Relaxed structures from a DFT study of an O vacancy holding one H in amorphous InGaZnO4 (cooled at 270 K/ps)

They can include metastable forms and reference structures, such as a clean host or a free molecule. Learned potentials proposed many of the starting structures, and made any amorphous part.

A periodic cell (Ga24HIn24O95Zn24, charge +1), relaxed in HSE06:
168
Lattice="12.8965 0 0 0 12.8965 0 0 0 12.8965" pbc="T T T"
In 8.634 0.308 0.11
O 12.306 7.078 0.056
In 6.24 8.247 0.08
O 0.602 4.633 0.207
In 0.444 8.88 0.154
O 6.185 2.386 0.35
In 0.092 2.514 0.297
Zn 5.476 4.344 0.394
In 3.442 11.028 0.547
Ga 3.104 7.408 0.559
O 6.817 5.795 0.656
O 10.54 9.532 0.727
Zn 8.645 9.938 0.839
Ga 0.289 11.924 0.821
O 5.216 10.096 0.99
O 9.893 6.011 1.102
In 11.863 5.343 1.246
O 4.713 7.539 1.344
Zn 3.424 1.893 1.433
O 8.929 1.917 1.385
O 4.406 0.02 1.549
O 11.493 3.276 1.508
O 7.522 8.609 1.615
O 4.099 3.953 1.657
In 2.182 4.723 1.652
O 1.793 11.28 1.656
O 8.478 11.715 1.674
In 6.278 11.753 1.693
O 1.542 2.599 1.793
O 1.84 6.784 1.776
In 7.063 2.321 2.18
O 11.972 11.704 2.154
O 12.873 9.069 2.336
Ga 10.249 2.484 2.521
Zn 6.532 5.964 2.519
Ga 11.17 9.948 2.516
Zn 4.732 9.016 2.702
Zn 10.013 6.839 2.943
O 6.86 0.469 3.04
Zn 0.572 7.379 3.146
O 11.889 6.074 3.226
Zn 1.393 10.323 3.288
O 10.607 0.88 3.415
O 6.686 3.904 3.373
Zn 7.908 8.481 3.448
O 9.968 8.719 3.365
O 8.194 6.447 3.529
O 3.546 2.007 3.551
O 3.075 9.336 3.626
O 5.351 11.196 3.626
O 4.969 5.941 3.658
In 8.786 12.41 3.703
In 1.359 2.376 3.842
O 2.124 4.481 3.789
In 4.744 0.294 3.86
In 4.526 3.9 3.866
Ga 11.959 12.476 3.948
O 0.835 0.206 4.011
O 9.687 3.459 4.003
O 10.617 11.143 4.089
O 6 8.588 4.347
O 8.009 10.484 4.361
O 12.369 2.987 4.717
Zn 11.679 4.844 4.743
In 8.148 4.777 4.774
O 1.297 7.577 5.008
Ga 6.286 10.36 4.962
Ga 5.49 6.945 5.085
O 0.635 10.395 5.113
O 5.604 1.812 5.212
Ga 2.853 8.783 5.319
O 8.621 0.867 5.372
In 10.487 1.852 5.361
In 9.704 9.762 5.423
In 2.275 5.593 5.52
O 3.439 12.816 5.553
Ga 1.535 0.024 5.713
O 3.806 7.243 5.835
O 11.329 8.418 5.775
O 11.769 0.184 5.858
O 10.144 5.478 5.936
O 6.767 5.987 5.922
Ga 0.164 8.83 5.927
O 1.613 1.988 5.99
Zn 3.769 1.958 6.035
O 3.818 4.052 5.975
Ga 7.173 1.728 6.139
O 0.251 5.001 6.313
O 8.835 8.118 6.529
Ga 0.143 3.106 6.552
O 7.855 3.486 6.56
O 6.09 11.032 6.608
Ga 10.389 7.15 6.723
O 2.944 9.958 6.74
Zn 4.218 11.486 6.824
O 9.421 11.102 6.997
O 11.11 2.882 7.076
O 1.423 12.335 7.441
Zn 6.648 4.919 7.543
In 11.228 11.919 7.46
O 0.815 8.366 7.649
O 6.845 0.839 7.707
In 9.545 4.355 7.668
O 2.47 5.633 7.656
Zn 7.633 11.728 7.651
Zn 4.037 7.011 7.802
Ga 7.622 7.533 7.77
O 5.817 7.912 7.831
Ga 3.715 4.098 7.923
Ga 1.496 10.466 7.902
O 3.944 2.146 8.01
In 0.471 6.277 8.043
O 8.24 5.847 8.268
O 11.354 7.003 8.286
O 12.484 10.504 8.261
O 0.498 2.788 8.434
O 5.069 5.193 8.51
Zn 2.377 0.67 8.645
O 4.241 12.435 8.627
Ga 5.365 1.063 8.732
O 10.655 0.331 8.996
In 11.51 2.178 9.109
O 7.706 8.626 9.292
In 12.06 8.748 9.346
O 9.963 3.509 9.437
O 2.352 10.37 9.544
O 3.792 7.702 9.603
Ga 5.734 8.505 9.625
O 7.915 11.884 9.567
Ga 1.294 3.832 9.771
O 3.078 4.037 9.764
O 0.388 5.376 9.904
Ga 3.896 11.229 10.005
Ga 9.257 0.011 10.166
O 5.374 10.206 10.231
O 5.584 1.632 10.446
Zn 2.38 8.653 10.51
In 4.414 5.925 10.616
O 10.493 9.251 10.61
Ga 8.751 8.613 10.738
O 0.553 8.147 10.787
Zn 4.102 2.896 10.953
Zn 6.909 11.143 11.038
O 8.608 1.535 11.134
H 12.811 2.601 11.061
In 1.986 0.638 11.199
O 0.919 2.704 11.165
Ga 9.73 3.057 11.205
O 5.871 7.41 11.151
O 11.42 2.402 11.359
Zn 6.92 2.835 11.418
O 5.396 4.29 11.382
Zn 0.791 6.194 11.644
O 9.047 7.096 11.734
O 3.633 12.026 11.651
O 9.893 12.189 11.756
Zn 10.956 10.647 11.925
O 8.484 4.077 11.976
O 7.773 9.634 11.968
O 2.838 6.21 12.065
O 3.389 1.791 12.349
Zn 5.107 0.722 12.388
O 12.822 10.727 12.358
O 6.7 12.444 12.555
O 2.537 9.038 12.694
O 0.597 0.55 12.793
Ga 8.468 5.7 12.785
Zn 10.485 7.713 12.853

A periodic cell (Ga24HIn24O95Zn24, charge +1), relaxed in r2SCAN:
168
Lattice="12.8965 0 0 0 12.8965 0 0 0 12.8965" pbc="T T T"
O 0.654 4.557 0.097
In 6.248 8.182 0.087
In 0.04 2.517 0.184
In 8.689 0.299 0.25
In 0.427 8.777 0.342
O 6.207 2.444 0.52
Zn 5.476 4.431 0.488
Ga 3.052 7.359 0.507
In 3.45 11.033 0.522
O 6.83 5.926 0.737
O 10.517 9.477 0.774
Ga 0.186 11.834 0.792
Zn 8.633 9.885 0.923
O 5.189 10.074 0.909
O 9.95 6.108 1.095
In 11.912 5.38 1.152
O 4.66 7.469 1.273
Zn 3.448 1.934 1.531
O 4.412 12.86 1.457
O 9.01 1.882 1.553
O 11.594 3.342 1.616
O 1.743 11.236 1.561
O 4.098 4.024 1.725
In 2.129 4.667 1.71
O 1.699 6.764 1.681
O 1.496 2.549 1.817
O 7.307 8.793 1.772
In 6.291 11.677 1.761
O 8.531 11.68 1.776
O 11.948 11.657 2.199
In 7.149 2.372 2.33
O 12.788 8.961 2.399
Ga 10.378 2.497 2.615
Zn 6.585 5.93 2.611
Zn 4.873 8.931 2.617
Ga 11.113 9.952 2.571
Zn 10.041 6.885 2.928
O 6.861 0.467 3.081
Zn 1.411 10.121 3.058
O 11.885 6.065 3.184
Zn 0.579 7.257 3.217
O 3.078 9.165 3.312
O 9.931 8.754 3.418
O 3.596 2.004 3.522
O 6.724 3.965 3.501
Zn 7.911 8.493 3.54
O 10.721 0.902 3.564
O 8.235 6.487 3.569
O 5.026 5.994 3.709
O 5.315 11.207 3.665
O 2.126 4.515 3.84
In 8.812 12.451 3.786
In 1.39 2.288 3.927
In 4.832 0.355 3.971
O 9.743 3.535 4.036
In 4.503 3.946 3.97
Ga 12.045 12.447 4.035
O 0.913 0.109 4.238
O 10.652 11.192 4.219
O 5.988 8.622 4.391
O 8.005 10.53 4.439
Zn 11.472 4.768 4.605
O 12.365 3.021 4.767
O 0.615 10.466 4.83
In 8.202 4.851 4.903
O 1.352 7.658 4.978
Ga 6.265 10.388 5.019
Ga 3.017 8.751 5.072
Ga 5.538 6.966 5.16
O 5.575 1.873 5.317
O 8.587 0.95 5.408
Ga 1.925 11.772 5.438
In 10.456 1.913 5.499
In 9.69 9.821 5.523
In 2.247 5.618 5.643
O 3.488 12.86 5.599
O 3.844 7.301 5.824
O 11.395 8.52 5.757
Ga 0.246 8.928 5.822
O 10.118 5.537 5.911
O 1.671 2.283 6.021
O 3.87 4.225 6.024
O 11.756 0.269 6.13
O 6.855 6.123 6.068
O 3.046 10.267 6.09
Ga 7.141 1.783 6.265
Zn 3.689 1.97 6.251
O 0.248 5.196 6.445
Ga 0.018 3.37 6.588
O 8.915 8.14 6.581
O 7.838 3.534 6.667
Ga 10.494 7.176 6.654
O 6.138 11.068 6.673
Zn 0.646 0.859 6.895
Zn 4.321 11.612 6.925
O 11.005 3.123 7.08
O 9.367 11.144 7.109
O 1.309 12.021 7.214
Zn 6.645 4.875 7.624
O 0.762 8.823 7.575
Ga 7.611 7.511 7.726
In 11.057 12.037 7.746
O 6.933 0.832 7.827
O 2.509 5.97 7.75
Zn 4.079 7.145 7.821
O 5.83 8.053 7.794
Zn 7.604 11.77 7.772
H 2.14 3.552 7.9
In 9.594 4.424 7.856
O 4.405 2.39 8.026
Ga 3.723 4.181 8.011
O 0.29 2.328 8.203
Ga 1.151 10.526 8.24
O 11.393 7.006 8.257
O 8.222 5.86 8.386
In 0.55 6.305 8.355
O 5.078 5.34 8.536
O 4.303 12.477 8.689
Ga 5.422 1.097 8.848
O 12.257 10.728 8.854
O 10.62 0.557 9.189
O 7.725 8.684 9.252
In 11.911 8.721 9.368
Ga 1.53 3.447 9.453
Ga 5.758 8.559 9.633
O 2.355 10.319 9.577
In 11.75 2.284 9.656
O 10.089 3.58 9.664
O 3.89 7.814 9.653
O 7.962 11.873 9.687
O 0.335 4.806 9.831
O 3.182 4.148 9.987
Ga 3.904 11.225 9.95
O 0.658 7.635 10.148
Ga 9.226 0.102 10.29
O 5.376 10.241 10.344
Zn 2.356 8.553 10.533
O 5.597 1.583 10.621
In 4.481 5.934 10.605
O 0.992 2.154 10.696
Ga 8.652 8.543 10.759
O 10.466 9.085 10.8
Zn 4.203 2.955 11.032
O 5.999 7.392 11.112
Zn 6.926 11.153 11.141
O 8.564 1.572 11.296
Ga 9.686 3.105 11.389
Zn 0.884 5.886 11.444
In 2.079 0.667 11.53
O 5.527 4.335 11.481
Zn 6.925 2.849 11.558
O 3.405 12.023 11.56
O 11.333 2.443 11.734
O 9.009 7.02 11.701
O 9.937 12.219 11.841
O 2.828 6.223 11.976
O 7.776 9.594 12.039
Zn 10.889 10.619 11.967
O 8.444 4.057 12.228
O 12.778 10.571 12.359
O 3.47 1.873 12.464
Zn 5.238 0.815 12.592
O 2.437 8.978 12.608
O 12.35 7.033 12.691
Zn 10.538 7.734 12.652
O 6.755 12.432 12.656
O 0.501 0.494 12.847
Ga 8.476 5.733 12.873

A periodic cell (Ga24HIn24O95Zn24, charge +1), relaxed in HSE06:
168
Lattice="12.8965 0 0 0 12.8965 0 0 0 12.8965" pbc="T T T"
O 0.643 4.537 0.129
In 6.25 8.184 0.087
In 0.012 2.511 0.247
In 8.673 0.303 0.256
In 0.421 8.788 0.324
O 6.214 2.46 0.515
Zn 5.465 4.434 0.487
Ga 3.038 7.345 0.493
In 3.464 11.04 0.507
O 6.841 5.892 0.746
O 10.5 9.484 0.782
Ga 0.2 11.84 0.801
Zn 8.61 9.897 0.941
O 5.193 10.09 0.94
O 9.954 6.097 1.085
In 11.907 5.38 1.154
O 4.652 7.476 1.236
O 4.402 12.867 1.394
Zn 3.451 1.922 1.536
O 1.762 11.234 1.543
O 8.989 1.883 1.554
O 11.566 3.347 1.629
O 4.084 4.022 1.725
In 2.122 4.649 1.734
O 1.72 6.73 1.685
O 1.491 2.542 1.849
O 7.328 8.732 1.757
In 6.255 11.729 1.763
O 8.488 11.694 1.787
O 11.967 11.648 2.208
In 7.136 2.385 2.325
O 12.8 8.958 2.376
Ga 10.354 2.491 2.619
Zn 6.616 5.923 2.62
Zn 4.862 8.905 2.606
Ga 11.123 9.945 2.566
Zn 10.043 6.885 2.921
Zn 1.426 10.117 3.043
O 6.847 0.498 3.083
O 11.886 6.057 3.172
Zn 0.585 7.252 3.202
O 3.087 9.165 3.328
O 9.941 8.756 3.417
O 3.625 2.004 3.531
O 6.715 3.953 3.514
Zn 7.917 8.491 3.538
O 10.708 0.897 3.557
O 8.251 6.477 3.583
O 5.039 6.002 3.699
O 5.329 11.259 3.68
In 8.797 12.445 3.789
In 1.4 2.276 3.945
O 2.148 4.515 3.854
In 4.857 0.381 4.043
O 9.73 3.528 4.037
In 4.484 3.973 3.961
Ga 12.037 12.445 4.032
O 10.644 11.194 4.209
O 0.9 0.106 4.253
O 5.989 8.633 4.383
O 8.012 10.527 4.444
Zn 11.447 4.752 4.591
O 12.373 3.018 4.749
O 0.634 10.454 4.819
In 8.198 4.848 4.912
O 1.353 7.653 4.971
Ga 6.268 10.395 5.008
Ga 3.008 8.75 5.082
Ga 5.54 6.973 5.15
O 8.587 0.942 5.405
O 5.585 1.858 5.372
Ga 1.92 11.768 5.449
In 10.453 1.894 5.486
In 9.698 9.828 5.523
O 3.476 12.862 5.614
In 2.244 5.609 5.657
O 3.851 7.305 5.823
O 11.392 8.531 5.758
Ga 0.246 8.923 5.812
O 10.114 5.549 5.903
O 1.664 2.283 6.02
O 3.87 4.226 6.025
O 6.849 6.118 6.05
O 11.737 0.263 6.14
O 3.045 10.27 6.09
Ga 7.16 1.782 6.288
Zn 3.681 1.987 6.269
O 0.259 5.194 6.455
Ga 12.891 3.377 6.571
Ga 10.495 7.179 6.648
O 8.925 8.155 6.595
O 7.844 3.537 6.672
O 6.142 11.072 6.66
Zn 0.634 0.863 6.894
Zn 4.324 11.61 6.928
O 10.98 3.144 7.013
O 9.38 11.148 7.102
O 1.289 12.019 7.213
Zn 6.651 4.904 7.62
O 0.773 8.829 7.553
O 2.504 5.971 7.747
O 6.944 0.839 7.849
In 9.594 4.404 7.849
Zn 4.09 7.139 7.82
Ga 7.636 7.528 7.751
O 5.852 8.039 7.815
Zn 7.61 11.768 7.776
In 11.056 12.033 7.753
H 2.132 3.537 7.877
O 4.391 2.39 8.046
Ga 3.725 4.184 8.018
O 0.245 2.346 8.172
O 11.41 7.021 8.242
Ga 1.145 10.519 8.23
O 8.248 5.861 8.366
In 0.55 6.294 8.361
O 5.079 5.337 8.543
O 4.32 12.473 8.697
O 12.246 10.706 8.833
Ga 5.421 1.102 8.851
O 10.652 0.523 9.223
O 7.73 8.681 9.277
Ga 1.529 3.441 9.428
In 11.904 8.715 9.364
O 10.128 3.536 9.63
Ga 5.757 8.559 9.645
O 2.357 10.313 9.557
In 11.787 2.236 9.688
O 3.897 7.808 9.652
O 7.981 11.872 9.694
O 0.353 4.805 9.833
Ga 3.892 11.226 9.949
O 3.174 4.148 9.974
O 0.645 7.64 10.129
Ga 9.237 0.097 10.308
O 5.366 10.244 10.343
Zn 2.349 8.545 10.512
O 5.604 1.599 10.619
O 1.002 2.097 10.612
In 4.477 5.938 10.6
Ga 8.66 8.559 10.778
O 10.474 9.087 10.8
Zn 4.202 2.968 11.027
O 5.983 7.4 11.126
Zn 6.925 11.155 11.137
O 8.584 1.574 11.298
Ga 9.705 3.102 11.357
O 5.512 4.35 11.48
Zn 0.889 5.863 11.45
O 3.356 12.012 11.549
In 2.069 0.68 11.551
Zn 6.933 2.873 11.553
O 11.358 2.472 11.743
O 9.003 7.038 11.72
O 9.928 12.223 11.87
O 2.821 6.224 11.955
O 7.771 9.603 12.046
Zn 10.881 10.618 11.978
O 8.465 4.079 12.161
O 12.769 10.584 12.375
O 3.452 1.889 12.455
Zn 5.243 0.839 12.572
O 2.418 8.962 12.605
O 12.358 7.038 12.707
Zn 10.54 7.733 12.666
O 6.756 12.443 12.655
O 0.498 0.512 12.866
Ga 8.477 5.73 12.865
